Relaxed structures from a DFT study of an adlayer of acac on Al-terminated RuAl(100)

They can include metastable forms and reference structures, such as a clean host or a free molecule. Learned potentials proposed many of the starting structures, and made any amorphous part.

A slab (Al72C10H14O4Ru54), relaxed in rev-vdW-DF2 with the first 72 atoms held:
154
Lattice="12.6974 0 0 0 12.6974 0 0 0 30" pbc="T T F"
Al 0 0 6
Al 4.233 0 6
Al 8.465 0 6
Al 2.116 2.116 6
Al 6.349 2.116 6
Al 10.581 2.116 6
Al 0 4.233 6
Al 4.233 4.233 6
Al 8.465 4.233 6
Al 2.116 6.349 6
Al 6.349 6.349 6
Al 10.581 6.349 6
Al 0 8.465 6
Al 4.233 8.465 6
Al 8.465 8.465 6
Al 2.116 10.581 6
Al 6.349 10.581 6
Al 10.581 10.581 6
Ru 2.116 0 7.496
Ru 6.349 0 7.496
Ru 10.581 0 7.496
Ru 0 2.116 7.496
Ru 4.233 2.116 7.496
Ru 8.465 2.116 7.496
Ru 2.116 4.233 7.496
Ru 6.349 4.233 7.496
Ru 10.581 4.233 7.496
Ru 0 6.349 7.496
Ru 4.233 6.349 7.496
Ru 8.465 6.349 7.496
Ru 2.116 8.465 7.496
Ru 6.349 8.465 7.496
Ru 10.581 8.465 7.496
Ru 0 10.581 7.496
Ru 4.233 10.581 7.496
Ru 8.465 10.581 7.496
Al 0 0 8.993
Al 4.233 0 8.993
Al 8.465 0 8.993
Al 2.116 2.116 8.993
Al 6.349 2.116 8.993
Al 10.581 2.116 8.993
Al 0 4.233 8.993
Al 4.233 4.233 8.993
Al 8.465 4.233 8.993
Al 2.116 6.349 8.993
Al 6.349 6.349 8.993
Al 10.581 6.349 8.993
Al 0 8.465 8.993
Al 4.233 8.465 8.993
Al 8.465 8.465 8.993
Al 2.116 10.581 8.993
Al 6.349 10.581 8.993
Al 10.581 10.581 8.993
Ru 2.116 0 10.489
Ru 6.349 0 10.489
Ru 10.581 0 10.489
Ru 0 2.116 10.489
Ru 4.233 2.116 10.489
Ru 8.465 2.116 10.489
Ru 2.116 4.233 10.489
Ru 6.349 4.233 10.489
Ru 10.581 4.233 10.489
Ru 0 6.349 10.489
Ru 4.233 6.349 10.489
Ru 8.465 6.349 10.489
Ru 2.116 8.465 10.489
Ru 6.349 8.465 10.489
Ru 10.581 8.465 10.489
Ru 0 10.581 10.489
Ru 4.233 10.581 10.489
Ru 8.465 10.581 10.489
Al 10.588 6.348 11.948
Al 4.236 0.005 11.975
Al 2.124 2.118 11.96
Al 6.344 2.112 11.978
Al 10.577 2.118 11.955
Al 0.005 4.233 11.957
Al 4.233 4.222 11.977
Al 8.461 4.23 11.953
Al 2.118 6.344 11.953
Al 6.343 6.35 11.958
Al 4.235 8.461 11.959
Al 8.464 8.474 11.951
Al 12.695 8.466 11.951
Al 2.119 10.582 11.954
Al 6.351 10.589 11.975
Al 10.575 10.581 11.958
Al 0.004 12.696 11.955
Al 8.456 12.695 11.961
Ru 6.326 0.004 13.55
Ru 10.584 -0.001 13.523
Ru 8.447 2.122 13.52
Ru 12.694 2.116 13.526
Ru 2.136 4.232 13.534
Ru 6.332 4.221 13.534
Ru 10.585 4.235 13.534
Ru -0.001 6.35 13.528
Ru 4.233 6.325 13.535
Ru 8.473 6.356 13.492
Ru 2.112 8.463 13.51
Ru 6.35 8.484 13.528
Ru 10.583 8.465 13.526
Ru 4.25 10.594 13.526
Ru 8.443 10.581 13.541
Ru 12.694 10.579 13.536
Ru 2.134 12.694 13.52
Ru 4.253 2.109 13.552
Al 0.02 0.001 14.768
Al 8.444 0.009 14.754
Al 2.135 2.112 14.758
Al 10.56 2.113 14.767
Al 0.022 4.231 14.771
Al 8.446 4.248 14.753
Al 2.122 6.348 14.768
Al 6.362 6.352 14.751
Al 10.575 6.351 14.774
Al 0.003 8.464 14.776
Al 4.233 8.464 14.752
Al 8.459 8.46 14.767
Al 2.139 10.581 14.759
Al 10.56 10.583 14.773
Al 6.342 2.111 14.944
Al 4.234 12.694 14.943
Al 4.241 4.198 14.955
Al 6.33 10.601 14.952
O 6.372 2.215 16.782
O 4.275 4.241 16.798
O 6.3 10.528 16.773
O 4.22 12.582 16.762
H 8.887 2.312 17.564
H 4.297 6.744 17.64
C 6.87 3.001 17.684
C 5.047 4.748 17.71
C 4.688 0.097 17.937
C 6.487 11.023 17.947
H 3.92 2.073 18.13
C 6.286 4.212 18.096
H 8.537 10.494 18.191
C 8.125 2.504 18.343
C 4.504 5.967 18.398
C 5.757 12.078 18.509
C 3.975 1.153 18.733
C 7.586 10.367 18.738
H 7.921 1.53 18.819
H 7.401 9.282 18.795
H 2.939 0.824 18.92
H 6.812 4.749 18.886
H 3.535 5.724 18.865
H 8.527 3.202 19.088
H 5.183 6.369 19.16
H 6.025 12.356 19.528
H 4.463 1.364 19.693
H 7.691 10.775 19.75

A slab (Al72C10H14O4Ru54), relaxed in rev-vdW-DF2 with the first 72 atoms held:
154
Lattice="12.6974 0 0 0 12.6974 0 0 0 30" pbc="T T F"
Al 0 0 6
Al 4.233 0 6
Al 8.465 0 6
Al 2.116 2.116 6
Al 6.349 2.116 6
Al 10.581 2.116 6
Al 0 4.233 6
Al 4.233 4.233 6
Al 8.465 4.233 6
Al 2.116 6.349 6
Al 6.349 6.349 6
Al 10.581 6.349 6
Al 0 8.465 6
Al 4.233 8.465 6
Al 8.465 8.465 6
Al 2.116 10.581 6
Al 6.349 10.581 6
Al 10.581 10.581 6
Ru 2.116 0 7.496
Ru 6.349 0 7.496
Ru 10.581 0 7.496
Ru 0 2.116 7.496
Ru 4.233 2.116 7.496
Ru 8.465 2.116 7.496
Ru 2.116 4.233 7.496
Ru 6.349 4.233 7.496
Ru 10.581 4.233 7.496
Ru 0 6.349 7.496
Ru 4.233 6.349 7.496
Ru 8.465 6.349 7.496
Ru 2.116 8.465 7.496
Ru 6.349 8.465 7.496
Ru 10.581 8.465 7.496
Ru 0 10.581 7.496
Ru 4.233 10.581 7.496
Ru 8.465 10.581 7.496
Al 0 0 8.993
Al 4.233 0 8.993
Al 8.465 0 8.993
Al 2.116 2.116 8.993
Al 6.349 2.116 8.993
Al 10.581 2.116 8.993
Al 0 4.233 8.993
Al 4.233 4.233 8.993
Al 8.465 4.233 8.993
Al 2.116 6.349 8.993
Al 6.349 6.349 8.993
Al 10.581 6.349 8.993
Al 0 8.465 8.993
Al 4.233 8.465 8.993
Al 8.465 8.465 8.993
Al 2.116 10.581 8.993
Al 6.349 10.581 8.993
Al 10.581 10.581 8.993
Ru 2.116 0 10.489
Ru 6.349 0 10.489
Ru 10.581 0 10.489
Ru 0 2.116 10.489
Ru 4.233 2.116 10.489
Ru 8.465 2.116 10.489
Ru 2.116 4.233 10.489
Ru 6.349 4.233 10.489
Ru 10.581 4.233 10.489
Ru 0 6.349 10.489
Ru 4.233 6.349 10.489
Ru 8.465 6.349 10.489
Ru 2.116 8.465 10.489
Ru 6.349 8.465 10.489
Ru 10.581 8.465 10.489
Ru 0 10.581 10.489
Ru 4.233 10.581 10.489
Ru 8.465 10.581 10.489
Al 6.355 6.348 11.948
Al 0.004 0.005 11.975
Al 2.111 2.112 11.978
Al 6.344 2.118 11.955
Al 10.589 2.118 11.96
Al 0.001 4.222 11.977
Al 4.229 4.23 11.953
Al 8.47 4.233 11.957
Al 2.111 6.35 11.958
Al 10.583 6.345 11.953
Al 0.003 8.461 11.959
Al 4.231 8.474 11.951
Al 8.462 8.466 11.951
Al 2.118 10.59 11.975
Al 6.342 10.581 11.958
Al 10.584 10.582 11.954
Al 4.223 12.695 11.962
Al 8.468 12.696 11.955
Ru 6.351 -0.001 13.523
Ru 4.214 2.122 13.52
Ru 8.462 2.116 13.526
Ru 2.099 4.222 13.534
Ru 6.352 4.235 13.534
Ru 10.601 4.232 13.533
Ru 0 6.325 13.535
Ru 8.464 6.35 13.528
Ru 4.241 6.356 13.492
Ru 2.117 8.485 13.529
Ru 6.35 8.465 13.526
Ru 10.576 8.463 13.51
Ru 0.018 10.594 13.526
Ru 4.211 10.581 13.541
Ru 8.462 10.579 13.536
Ru 10.598 12.694 13.519
Ru 2.094 0.004 13.55
Ru 0.02 2.109 13.552
Al 4.212 0.009 14.754
Al 8.485 0.002 14.768
Al 6.328 2.113 14.767
Al 10.6 2.112 14.758
Al 4.214 4.248 14.752
Al 8.487 4.231 14.771
Al 10.586 6.348 14.768
Al 2.129 6.352 14.751
Al 6.342 6.351 14.774
Al 0.001 8.464 14.752
Al 4.227 8.46 14.767
Al 8.468 8.464 14.776
Al 6.328 10.583 14.773
Al 10.603 10.582 14.759
Al 2.109 2.111 14.944
Al 0.001 12.694 14.942
Al 0.008 4.199 14.955
Al 2.097 10.602 14.953
O 2.14 2.216 16.782
O 0.041 4.239 16.797
O 2.069 10.53 16.777
O 12.679 12.578 16.76
H 4.653 2.327 17.578
H 0.069 6.743 17.648
C 2.63 2.996 17.692
C 0.806 4.742 17.717
C 0.448 0.097 17.935
C 2.254 11.031 17.948
H 12.37 2.071 18.125
C 2.042 4.203 18.109
H 4.306 10.505 18.186
C 3.884 2.5 18.353
C 0.26 5.959 18.405
C 1.519 12.084 18.508
C 12.427 1.152 18.729
C 3.358 10.384 18.739
H 3.685 1.516 18.812
H 3.173 9.3 18.808
H 11.392 0.82 18.914
H 2.562 4.735 18.906
H 11.98 5.72 18.857
H 4.274 3.189 19.112
H 0.931 6.354 19.178
H 1.787 12.366 19.527
H 0.214 1.365 19.69
H 3.467 10.802 19.747

A slab (Al72C10H14O4Ru54), relaxed in rev-vdW-DF2 with the first 72 atoms held:
154
Lattice="12.6974 0 0 0 12.6974 0 0 0 30" pbc="T T F"
Al 0 0 6
Al 4.233 0 6
Al 8.465 0 6
Al 2.116 2.116 6
Al 6.349 2.116 6
Al 10.581 2.116 6
Al 0 4.233 6
Al 4.233 4.233 6
Al 8.465 4.233 6
Al 2.116 6.349 6
Al 6.349 6.349 6
Al 10.581 6.349 6
Al 0 8.465 6
Al 4.233 8.465 6
Al 8.465 8.465 6
Al 2.116 10.581 6
Al 6.349 10.581 6
Al 10.581 10.581 6
Ru 2.116 0 7.496
Ru 6.349 0 7.496
Ru 10.581 0 7.496
Ru 0 2.116 7.496
Ru 4.233 2.116 7.496
Ru 8.465 2.116 7.496
Ru 2.116 4.233 7.496
Ru 6.349 4.233 7.496
Ru 10.581 4.233 7.496
Ru 0 6.349 7.496
Ru 4.233 6.349 7.496
Ru 8.465 6.349 7.496
Ru 2.116 8.465 7.496
Ru 6.349 8.465 7.496
Ru 10.581 8.465 7.496
Ru 0 10.581 7.496
Ru 4.233 10.581 7.496
Ru 8.465 10.581 7.496
Al 0 0 8.993
Al 4.233 0 8.993
Al 8.465 0 8.993
Al 2.116 2.116 8.993
Al 6.349 2.116 8.993
Al 10.581 2.116 8.993
Al 0 4.233 8.993
Al 4.233 4.233 8.993
Al 8.465 4.233 8.993
Al 2.116 6.349 8.993
Al 6.349 6.349 8.993
Al 10.581 6.349 8.993
Al 0 8.465 8.993
Al 4.233 8.465 8.993
Al 8.465 8.465 8.993
Al 2.116 10.581 8.993
Al 6.349 10.581 8.993
Al 10.581 10.581 8.993
Ru 2.116 0 10.489
Ru 6.349 0 10.489
Ru 10.581 0 10.489
Ru 0 2.116 10.489
Ru 4.233 2.116 10.489
Ru 8.465 2.116 10.489
Ru 2.116 4.233 10.489
Ru 6.349 4.233 10.489
Ru 10.581 4.233 10.489
Ru 0 6.349 10.489
Ru 4.233 6.349 10.489
Ru 8.465 6.349 10.489
Ru 2.116 8.465 10.489
Ru 6.349 8.465 10.489
Ru 10.581 8.465 10.489
Ru 0 10.581 10.489
Ru 4.233 10.581 10.489
Ru 8.465 10.581 10.489
Al 10.588 6.348 11.948
Al 4.236 0.005 11.976
Al 2.124 2.118 11.96
Al 6.344 2.112 11.978
Al 10.577 2.118 11.955
Al 0.005 4.233 11.957
Al 4.233 4.222 11.977
Al 8.461 4.23 11.953
Al 2.118 6.345 11.953
Al 6.343 6.35 11.958
Al 4.235 8.461 11.959
Al 8.464 8.475 11.951
Al 12.695 8.466 11.951
Al 2.119 10.582 11.954
Al 6.351 10.59 11.976
Al 10.575 10.581 11.958
Al 0.004 12.696 11.955
Al 8.456 12.695 11.962
Ru 10.584 -0.001 13.522
Ru 8.447 2.122 13.519
Ru 12.694 2.116 13.526
Ru 2.136 4.232 13.533
Ru 6.332 4.222 13.534
Ru 10.585 4.236 13.534
Ru -0.001 6.35 13.528
Ru 4.233 6.325 13.535
Ru 8.473 6.356 13.492
Ru 2.112 8.464 13.51
Ru 6.35 8.485 13.528
Ru 10.583 8.465 13.526
Ru 4.25 10.594 13.526
Ru 8.443 10.581 13.541
Ru 12.694 10.579 13.536
Ru 2.134 12.694 13.52
Ru 6.326 0.004 13.551
Ru 4.253 2.109 13.552
Al 0.02 0.002 14.768
Al 8.445 0.01 14.754
Al 2.135 2.112 14.758
Al 10.56 2.113 14.767
Al 0.022 4.231 14.771
Al 8.446 4.248 14.753
Al 2.122 6.348 14.768
Al 6.362 6.352 14.751
Al 10.575 6.351 14.774
Al 0.003 8.464 14.776
Al 4.233 8.464 14.752
Al 8.459 8.46 14.767
Al 2.139 10.582 14.759
Al 10.56 10.583 14.773
Al 6.342 2.112 14.944
Al 4.234 12.694 14.943
Al 4.24 4.199 14.954
Al 6.33 10.601 14.953
O 6.375 2.223 16.783
O 4.273 4.245 16.797
O 6.301 10.531 16.777
O 4.218 12.582 16.762
H 8.892 2.331 17.557
H 4.287 6.749 17.638
C 6.874 3.014 17.679
C 5.045 4.756 17.707
C 4.693 0.108 17.933
C 6.501 11.043 17.942
H 3.912 2.08 18.118
C 6.288 4.225 18.089
H 8.556 10.525 18.16
C 8.131 2.524 18.337
C 4.499 5.973 18.396
C 5.771 12.1 18.5
C 3.98 1.165 18.727
C 7.614 10.404 18.725
H 7.932 1.552 18.818
H 7.434 9.32 18.802
H 2.949 0.829 18.927
H 6.814 4.765 18.877
H 3.533 5.726 18.866
H 8.534 3.227 19.077
H 5.179 6.379 19.155
H 6.049 12.39 19.514
H 4.475 1.387 19.681
H 7.734 10.829 19.729

A slab (Al72C20H28O8Ru54), relaxed in rev-vdW-DF2 with the first 72 atoms held:
182
Lattice="12.6974 0 0 0 12.6974 0 0 0 30" pbc="T T F"
Al 0 0 6
Al 4.233 0 6
Al 8.465 0 6
Al 2.116 2.116 6
Al 6.349 2.116 6
Al 10.581 2.116 6
Al 0 4.233 6
Al 4.233 4.233 6
Al 8.465 4.233 6
Al 2.116 6.349 6
Al 6.349 6.349 6
Al 10.581 6.349 6
Al 0 8.465 6
Al 4.233 8.465 6
Al 8.465 8.465 6
Al 2.116 10.581 6
Al 6.349 10.581 6
Al 10.581 10.581 6
Ru 2.116 0 7.496
Ru 6.349 0 7.496
Ru 10.581 0 7.496
Ru 0 2.116 7.496
Ru 4.233 2.116 7.496
Ru 8.465 2.116 7.496
Ru 2.116 4.233 7.496
Ru 6.349 4.233 7.496
Ru 10.581 4.233 7.496
Ru 0 6.349 7.496
Ru 4.233 6.349 7.496
Ru 8.465 6.349 7.496
Ru 2.116 8.465 7.496
Ru 6.349 8.465 7.496
Ru 10.581 8.465 7.496
Ru 0 10.581 7.496
Ru 4.233 10.581 7.496
Ru 8.465 10.581 7.496
Al 0 0 8.993
Al 4.233 0 8.993
Al 8.465 0 8.993
Al 2.116 2.116 8.993
Al 6.349 2.116 8.993
Al 10.581 2.116 8.993
Al 0 4.233 8.993
Al 4.233 4.233 8.993
Al 8.465 4.233 8.993
Al 2.116 6.349 8.993
Al 6.349 6.349 8.993
Al 10.581 6.349 8.993
Al 0 8.465 8.993
Al 4.233 8.465 8.993
Al 8.465 8.465 8.993
Al 2.116 10.581 8.993
Al 6.349 10.581 8.993
Al 10.581 10.581 8.993
Ru 2.116 0 10.489
Ru 6.349 0 10.489
Ru 10.581 0 10.489
Ru 0 2.116 10.489
Ru 4.233 2.116 10.489
Ru 8.465 2.116 10.489
Ru 2.116 4.233 10.489
Ru 6.349 4.233 10.489
Ru 10.581 4.233 10.489
Ru 0 6.349 10.489
Ru 4.233 6.349 10.489
Ru 8.465 6.349 10.489
Ru 2.116 8.465 10.489
Ru 6.349 8.465 10.489
Ru 10.581 8.465 10.489
Ru 0 10.581 10.489
Ru 4.233 10.581 10.489
Ru 8.465 10.581 10.489
Al 0.004 0.004 11.973
Al 8.478 0.019 11.955
Al 2.103 2.106 11.984
Al 6.348 2.125 11.959
Al 10.584 2.117 11.985
Al 4.235 4.235 11.96
Al 8.475 4.236 11.992
Al 12.691 4.22 11.973
Al 2.121 6.349 11.952
Al 10.573 6.331 11.958
Al 6.36 6.357 11.963
Al 8.451 8.435 11.967
Al 0.012 8.469 11.956
Al 4.244 8.476 11.974
Al 2.112 10.59 11.991
Al 6.317 10.572 11.96
Al 10.599 10.595 11.97
Al 4.221 12.693 11.962
Ru 8.443 10.565 13.413
Ru 4.205 2.122 13.527
Ru 8.48 2.114 13.541
Ru 2.104 4.215 13.529
Ru 6.37 4.237 13.527
Ru 0.007 6.324 13.486
Ru 4.244 6.383 13.495
Ru 2.139 8.484 13.526
Ru 10.564 8.482 13.463
Ru 4.232 10.562 13.544
Ru 12.686 10.574 13.544
Ru 6.371 12.681 13.467
Ru 10.567 12.693 13.518
Ru 12.688 2.137 13.553
Ru 10.587 4.208 13.553
Ru 8.469 6.359 13.552
Ru 6.364 8.502 13.556
Ru 2.114 12.695 13.555
Al 6.348 2.093 14.736
Al 4.237 4.269 14.745
Al 2.132 6.353 14.737
Al 10.594 6.364 14.737
Al 12.683 8.442 14.734
Al 4.26 12.68 14.743
Al 12.672 0.004 14.762
Al 6.352 6.373 14.762
Al 8.476 12.641 14.835
Al 8.483 4.228 14.943
Al 12.69 4.233 14.941
Al 4.247 8.479 14.948
Al 6.364 10.604 14.934
Al 10.514 10.571 14.934
Al 2.086 2.111 14.96
Al 10.568 2.093 14.954
Al 8.488 8.508 14.966
Al 2.114 10.573 14.951
O 8.806 8.988 16.659
O 6.577 10.912 16.704
O 10.481 2.071 16.785
O 2.138 2.213 16.81
O 8.457 4.163 16.768
O 0.101 4.307 16.776
O 4.24 8.504 16.775
C 9.637 10.141 16.835
O 2.083 10.457 16.775
H 6.341 0.781 17.232
C 8.91 11.378 17.192
C 7.562 11.7 17.168
H 4.696 2.397 17.536
H 0.221 6.852 17.473
H 11.35 8.98 17.501
C 0.903 4.837 17.646
H 9.545 12.154 17.639
C 2.667 3.027 17.678
C 7.064 0.242 17.871
C 10.715 2.587 17.937
C 9.039 4.473 17.874
H 8.755 6.595 17.902
C 4.532 9.097 17.877
C 10.719 9.811 17.864
C 2.627 10.752 17.904
C 2.125 4.268 18.046
H 6.623 8.711 17.974
H 1.863 0.036 18.077
H 11.378 10.675 18.055
H 7.875 0.929 18.154
H 12.687 1.827 18.162
C 3.933 2.544 18.323
C 0.427 6.115 18.272
C 3.781 10.155 18.425
C 10.067 3.72 18.46
C 8.538 5.719 18.545
H 7.442 5.669 18.639
C 5.728 8.562 18.605
C 1.912 11.816 18.69
H 3.771 1.555 18.781
C 11.757 1.876 18.753
H 2.683 4.825 18.8
H 12.16 5.939 18.777
H 5.604 7.477 18.757
H 10.265 9.491 18.823
H 6.512 12.639 18.779
H 11.431 0.838 18.933
H 0.873 11.495 18.866
H 1.145 6.542 18.983
H 4.322 3.239 19.078
H 10.406 4.052 19.442
H 4.122 10.53 19.39
H 8.985 5.883 19.533
H 5.888 9.052 19.573
H 11.955 2.363 19.716
H 2.392 12.035 19.652

A slab (Al72C20H28O8Ru54), relaxed in rev-vdW-DF2 with the first 72 atoms held:
182
Lattice="12.6974 0 0 0 12.6974 0 0 0 30" pbc="T T F"
Al 0 0 6
Al 4.233 0 6
Al 8.465 0 6
Al 2.116 2.116 6
Al 6.349 2.116 6
Al 10.581 2.116 6
Al 0 4.233 6
Al 4.233 4.233 6
Al 8.465 4.233 6
Al 2.116 6.349 6
Al 6.349 6.349 6
Al 10.581 6.349 6
Al 0 8.465 6
Al 4.233 8.465 6
Al 8.465 8.465 6
Al 2.116 10.581 6
Al 6.349 10.581 6
Al 10.581 10.581 6
Ru 2.116 0 7.496
Ru 6.349 0 7.496
Ru 10.581 0 7.496
Ru 0 2.116 7.496
Ru 4.233 2.116 7.496
Ru 8.465 2.116 7.496
Ru 2.116 4.233 7.496
Ru 6.349 4.233 7.496
Ru 10.581 4.233 7.496
Ru 0 6.349 7.496
Ru 4.233 6.349 7.496
Ru 8.465 6.349 7.496
Ru 2.116 8.465 7.496
Ru 6.349 8.465 7.496
Ru 10.581 8.465 7.496
Ru 0 10.581 7.496
Ru 4.233 10.581 7.496
Ru 8.465 10.581 7.496
Al 0 0 8.993
Al 4.233 0 8.993
Al 8.465 0 8.993
Al 2.116 2.116 8.993
Al 6.349 2.116 8.993
Al 10.581 2.116 8.993
Al 0 4.233 8.993
Al 4.233 4.233 8.993
Al 8.465 4.233 8.993
Al 2.116 6.349 8.993
Al 6.349 6.349 8.993
Al 10.581 6.349 8.993
Al 0 8.465 8.993
Al 4.233 8.465 8.993
Al 8.465 8.465 8.993
Al 2.116 10.581 8.993
Al 6.349 10.581 8.993
Al 10.581 10.581 8.993
Ru 2.116 0 10.489
Ru 6.349 0 10.489
Ru 10.581 0 10.489
Ru 0 2.116 10.489
Ru 4.233 2.116 10.489
Ru 8.465 2.116 10.489
Ru 2.116 4.233 10.489
Ru 6.349 4.233 10.489
Ru 10.581 4.233 10.489
Ru 0 6.349 10.489
Ru 4.233 6.349 10.489
Ru 8.465 6.349 10.489
Ru 2.116 8.465 10.489
Ru 6.349 8.465 10.489
Ru 10.581 8.465 10.489
Ru 0 10.581 10.489
Ru 4.233 10.581 10.489
Ru 8.465 10.581 10.489
Al 8.483 0.017 11.963
Al 2.108 2.11 11.961
Al 6.356 2.135 11.955
Al 10.573 2.117 11.973
Al 4.242 4.245 11.976
Al 8.458 4.229 11.992
Al 12.694 4.227 11.954
Al 10.576 6.343 11.96
Al 2.127 6.357 11.968
Al 6.346 6.356 11.975
Al 8.458 8.429 11.968
Al 0.01 8.475 11.959
Al 4.236 8.464 11.987
Al 2.12 10.572 11.994
Al 6.323 10.57 11.958
Al 10.605 10.594 11.964
Al 4.216 12.693 11.957
Al 12.695 12.692 11.964
Ru 8.457 10.56 13.413
Ru 6.37 12.687 13.434
Ru 10.554 0.01 13.534
Ru 4.227 2.138 13.511
Ru 8.481 2.105 13.549
Ru 12.669 2.115 13.514
Ru 2.135 4.249 13.519
Ru 6.345 4.235 13.541
Ru 10.56 4.213 13.538
Ru 0.028 6.35 13.484
Ru 8.469 6.344 13.549
Ru 4.212 6.359 13.542
Ru 6.359 8.507 13.54
Ru 10.562 8.487 13.501
Ru 0.002 10.578 13.542
Ru 2.116 12.672 13.543
Ru 2.143 8.458 13.554
Ru 4.245 10.566 13.551
Al 4.277 0.002 14.735
Al 2.099 2.119 14.747
Al 6.357 2.087 14.74
Al 0.002 4.245 14.738
Al 10.609 6.355 14.736
Al 12.692 8.457 14.743
Al 6.337 6.377 14.751
Al 10.526 10.605 14.845
Al 12.671 12.692 14.76
Al 4.236 4.253 14.939
Al 2.119 6.348 14.939
Al 8.46 8.482 14.945
Al 6.389 10.63 14.936
Al 8.443 12.636 14.929
Al 10.557 2.101 14.952
Al 8.447 4.214 14.951
Al 4.255 8.472 14.952
Al 2.128 10.546 14.954
O 6.852 10.956 16.625
O 8.729 8.718 16.729
O 10.579 2.16 16.793
O 4.178 4.146 16.756
O 8.478 4.211 16.796
O 2.105 6.195 16.751
O 4.321 8.55 16.789
O 2.153 10.502 16.794
C 8.001 11.777 16.831
C 9.54 9.696 17.186
C 9.227 11.046 17.21
H 11.291 8.428 17.281
H 6.819 0.787 17.463
H 2.273 0.322 17.622
H 0.374 2.371 17.66
H 9.997 11.68 17.668
C 7.655 0.172 17.844
C 11.011 2.898 17.76
C 9.173 4.636 17.795
H 8.663 6.709 17.848
C 4.683 9.229 17.818
C 2.869 10.982 17.764
H 6.737 8.718 17.935
C 10.766 9.179 17.901
H 8.508 0.842 18.037
C 4.249 4.512 17.984
C 2.496 6.33 17.964
C 10.386 4.065 18.225
H 1.789 8.323 18.216
H 11.472 9.98 18.165
H 6.19 3.685 18.328
C 4.041 10.409 18.255
C 12.269 2.412 18.421
C 2.324 12.232 18.396
C 8.617 5.827 18.516
C 3.499 5.548 18.566
C 5.844 8.677 18.584
H 7.552 5.661 18.739
H 1.288 12.054 18.729
H 12.121 1.379 18.775
C 5.205 3.707 18.823
H 0.7 7.077 18.845
C 1.762 7.368 18.765
H 5.644 7.618 18.819
H 10.454 8.662 18.826
H 7.322 12.422 18.802
H 4.855 2.661 18.862
H 10.858 4.546 19.082
H 4.503 10.908 19.107
H 2.928 12.587 19.24
H 12.593 3.046 19.256
H 9.157 6.054 19.444
H 6.047 9.236 19.506
H 3.688 5.741 19.622
H 5.305 4.088 19.846
H 2.175 7.504 19.772
